Relaxed structures: Fm-3m TiN(100) on I41/amd BaCu2O2(101)

8 cells of TiN(100) on 2 of BaCu2O2(101), with [03-1] along [1-1-1]; the film is strained by −3.7% and −4.9% in the plane and +1.6% along its normal. The learned potential PET-MAD placed the film on the substrate, for up to three pairs of terminations. DFT then relaxed up to 6 Å on each side of the interface, with the rest of the substrate held and the rest of the film rigid, and the same atoms of each slab alone.

The interface (16 Ba, 32 Cu, 48 N, 32 O and 48 Ti atoms), relaxed in r2SCAN+rVV10:
176
Lattice="2.8463 5.7651 0 -8.539 5.7651 0 0 0 46.08" pbc="T T F"
Ba -2.497 4.84 7.013
Ba -5.908 10.607 7.09
O -5.976 4.91 7.182
O -0.032 4.947 7.266
Cu -2.839 8.911 7.575
O -2.842 2.944 8.65
O -5.692 8.65 8.696
Cu -4.308 7.459 8.841
Cu -1.363 7.513 8.813
Cu -1.475 1.778 8.937
Cu -7.075 7.49 8.944
Cu 0.001 4.838 9.046
Cu -5.755 5.098 9.001
O -2.808 6.431 9.112
O -0.03 0.699 9.181
Ba -2.864 4.479 10.816
O -5.652 4.62 10.808
Ba -5.673 10.247 10.833
O 0.012 4.586 10.864
Cu -5.68 6.303 11.473
Cu 0.007 6.287 11.497
O -2.846 2.234 12.126
Ba 0 2.324 12.075
O -5.693 7.999 12.126
Ba -2.846 8.089 12.075
O 0 0.054 13.364
O -2.846 5.819 13.364
Cu -2.846 1.937 13.932
Cu -7.116 4.819 13.932
Cu -4.269 4.819 13.932
Cu -1.423 4.819 13.932
Cu 1.423 4.819 13.932
Cu -5.693 7.702 13.932
O 0 3.819 14.499
O -2.846 9.584 14.499
O -5.693 7.404 15.737
O 0 7.404 15.737
Ba 0 1.549 15.788
Ba -2.846 7.314 15.788
Cu -2.846 3.342 16.407
Cu -5.693 9.107 16.407
Ba -5.693 5.135 17.026
Ba 0 5.135 17.026
O -2.846 5.044 17.077
O -5.693 10.809 17.077
O 0 2.864 18.315
O -2.846 8.63 18.315
Cu -1.423 1.865 18.882
Cu -2.846 4.747 18.882
Cu -7.116 7.63 18.882
Cu -4.269 7.63 18.882
Cu -1.423 7.63 18.882
Cu -5.693 10.512 18.882
O -5.693 6.63 19.45
O 0 6.63 19.45
O -2.84 4.484 20.685
O -5.702 10.294 20.69
Ba 0.002 4.343 20.764
Ba -5.698 4.354 20.779
Cu -0.008 0.415 21.471
Cu -2.844 6.138 21.453
Ba -2.855 2.155 21.88
Ba -5.689 7.942 21.876
O -0.012 2.1 22.182
O -2.842 7.822 22.154
O -5.693 5.703 23.223
O -0.015 5.697 23.366
Cu -4.295 4.644 23.846
Cu -1.454 4.655 23.809
Cu 1.431 4.657 23.796
Cu -4.254 10.412 23.826
Cu -0.01 2.11 24.015
Cu -2.854 7.741 23.979
O -2.849 3.555 24.136
O -5.704 9.336 24.106
Ba -5.737 7.169 25.475
Ba 0.021 7.214 25.478
Cu -5.716 3.935 25.787
O -2.854 7.556 25.829
O -0.019 1.901 25.853
Ti -0.016 1.91 27.665
Ti -2.858 7.658 27.688
N -4.285 3.304 28.243
N -1.427 3.32 28.212
N 1.4 3.326 28.2
N -1.436 6.243 28.172
N 1.409 6.244 28.157
N -7.146 6.262 28.212
N -4.274 6.26 28.213
N -4.282 9.074 28.237
Ti -5.706 4.73 28.256
Ti -0.014 4.742 28.42
Ti -2.865 4.818 28.381
Ti -5.704 10.584 28.376
Ti -5.708 7.682 28.503
Ti -0.014 7.678 28.508
Ti -4.32 3.346 30.447
N -5.709 4.801 30.381
N -2.862 4.774 30.379
N -0.015 4.801 30.397
Ti -7.145 6.229 30.437
Ti -4.272 6.225 30.438
N -5.704 7.672 30.448
Ti -4.245 9.107 30.448
N -5.705 10.538 30.372
N -0.012 1.9 30.467
Ti -1.411 3.331 30.454
Ti 1.379 3.332 30.456
Ti -1.472 6.24 30.45
Ti 1.443 6.239 30.453
N -2.864 7.666 30.458
N -0.018 7.669 30.451
Ti -5.708 4.778 32.52
Ti -2.865 4.791 32.497
Ti -0.015 4.779 32.497
Ti -5.707 7.668 32.509
Ti -0.016 7.668 32.509
Ti -5.705 10.558 32.493
Ti -0.015 1.901 32.595
N -4.285 3.343 32.605
N -1.44 3.342 32.605
N 1.41 3.343 32.605
N -7.13 6.229 32.602
N -4.286 6.229 32.602
N -1.437 6.227 32.602
N 1.406 6.227 32.604
Ti -2.861 7.669 32.59
N -4.286 9.108 32.604
N -0.015 1.903 34.713
Ti -4.285 3.345 34.743
Ti -1.439 3.345 34.743
Ti 1.408 3.345 34.743
N -5.707 4.785 34.713
N -2.861 4.785 34.713
N -0.015 4.785 34.713
Ti -7.131 6.228 34.743
Ti -4.285 6.228 34.743
Ti -1.438 6.228 34.743
Ti 1.408 6.228 34.743
N -5.707 7.668 34.713
N -2.861 7.668 34.713
N -0.015 7.668 34.713
Ti -4.285 9.11 34.743
N -5.707 10.55 34.713
Ti -0.018 1.902 36.852
N -4.286 3.343 36.872
N -1.44 3.343 36.872
N 1.407 3.343 36.872
Ti -5.711 4.785 36.852
Ti -2.864 4.785 36.852
Ti -0.018 4.785 36.852
N -7.132 6.226 36.872
N -4.286 6.226 36.872
N -1.44 6.226 36.872
N 1.407 6.226 36.872
Ti -5.711 7.667 36.852
Ti -2.864 7.667 36.852
Ti -0.018 7.667 36.852
N -4.286 9.108 36.872
Ti -5.711 10.55 36.852
Ti -4.285 3.343 38.894
Ti -1.439 3.343 38.894
Ti 1.407 3.343 38.894
Ti -7.132 6.226 38.894
Ti -4.285 6.226 38.894
Ti -1.439 6.226 38.894
Ti 1.407 6.226 38.894
Ti -4.285 9.108 38.894
N -0.016 1.903 39.127
N -5.708 4.786 39.127
N -2.862 4.786 39.127
N -0.016 4.786 39.127
N -5.708 7.669 39.127
N -2.862 7.669 39.127
N -0.016 7.669 39.127
N -5.708 10.551 39.127

The strained slab of Fm-3m TiN(100) alone (48 N and 48 Ti atoms), relaxed in r2SCAN+rVV10:
96
Lattice="2.8463 5.7651 0 -8.539 5.7651 0 0 0 24" pbc="T T F"
N -1.442 3.316 6.55
N 1.405 6.199 6.55
N -4.288 3.316 6.55
N 1.404 3.316 6.55
N -7.135 6.199 6.55
N -4.288 6.199 6.55
N -1.442 6.199 6.55
N -4.288 9.082 6.55
Ti -0.019 1.875 6.766
Ti -5.711 4.758 6.766
Ti -2.865 4.758 6.766
Ti -0.019 4.758 6.766
Ti -5.711 7.64 6.766
Ti -2.865 7.64 6.766
Ti -0.019 7.64 6.766
Ti -5.711 10.523 6.766
N -0.019 1.875 8.759
Ti -4.288 3.317 8.821
Ti -1.442 3.317 8.821
Ti 1.405 3.317 8.821
N -5.711 4.758 8.759
N -2.865 4.758 8.759
N -0.019 4.758 8.759
Ti -7.135 6.199 8.821
Ti -4.288 6.199 8.821
Ti -1.442 6.199 8.821
Ti 1.405 6.199 8.821
N -5.711 7.64 8.759
N -2.865 7.64 8.759
N -0.019 7.64 8.759
Ti -4.288 9.082 8.821
N -5.711 10.523 8.759
Ti -0.019 1.875 10.865
Ti -5.711 4.758 10.865
Ti -2.865 4.758 10.865
Ti -0.019 4.758 10.865
Ti -5.711 7.64 10.865
Ti -2.865 7.641 10.865
Ti -0.019 7.64 10.865
Ti -5.711 10.523 10.865
N -4.288 3.317 10.961
N -1.442 3.316 10.961
N 1.405 3.317 10.961
N -7.134 6.199 10.961
N -4.288 6.199 10.961
N -1.442 6.199 10.961
N 1.405 6.199 10.961
N -4.288 9.082 10.961
N -0.018 1.875 13.061
Ti -4.288 3.317 13.09
Ti -1.442 3.317 13.09
Ti 1.405 3.317 13.09
N -5.711 4.757 13.061
N -2.864 4.757 13.061
N -0.018 4.757 13.061
Ti -7.135 6.2 13.09
Ti -4.288 6.2 13.09
Ti -1.442 6.2 13.09
Ti 1.404 6.2 13.09
N -5.711 7.64 13.061
N -2.864 7.64 13.061
N -0.018 7.64 13.061
Ti -4.288 9.082 13.09
N -5.711 10.522 13.061
Ti -0.021 1.874 15.199
N -4.289 3.315 15.219
N -1.443 3.315 15.219
N 1.404 3.315 15.219
Ti -5.714 4.757 15.199
Ti -2.868 4.757 15.199
Ti -0.021 4.757 15.199
N -7.136 6.198 15.219
N -4.289 6.198 15.219
N -1.443 6.198 15.219
N 1.403 6.198 15.219
Ti -5.714 7.639 15.199
Ti -2.868 7.639 15.199
Ti -0.021 7.639 15.199
N -4.289 9.08 15.219
Ti -5.714 10.522 15.199
Ti -4.289 3.315 17.241
Ti -1.442 3.315 17.241
Ti 1.404 3.315 17.241
Ti -7.135 6.198 17.241
Ti -4.289 6.198 17.241
Ti -1.442 6.198 17.241
Ti 1.404 6.198 17.241
Ti -4.289 9.08 17.241
N -0.019 1.875 17.474
N -5.712 4.758 17.474
N -2.865 4.758 17.474
N -0.019 4.758 17.474
N -5.712 7.641 17.474
N -2.865 7.641 17.474
N -0.019 7.641 17.474
N -5.712 10.523 17.474
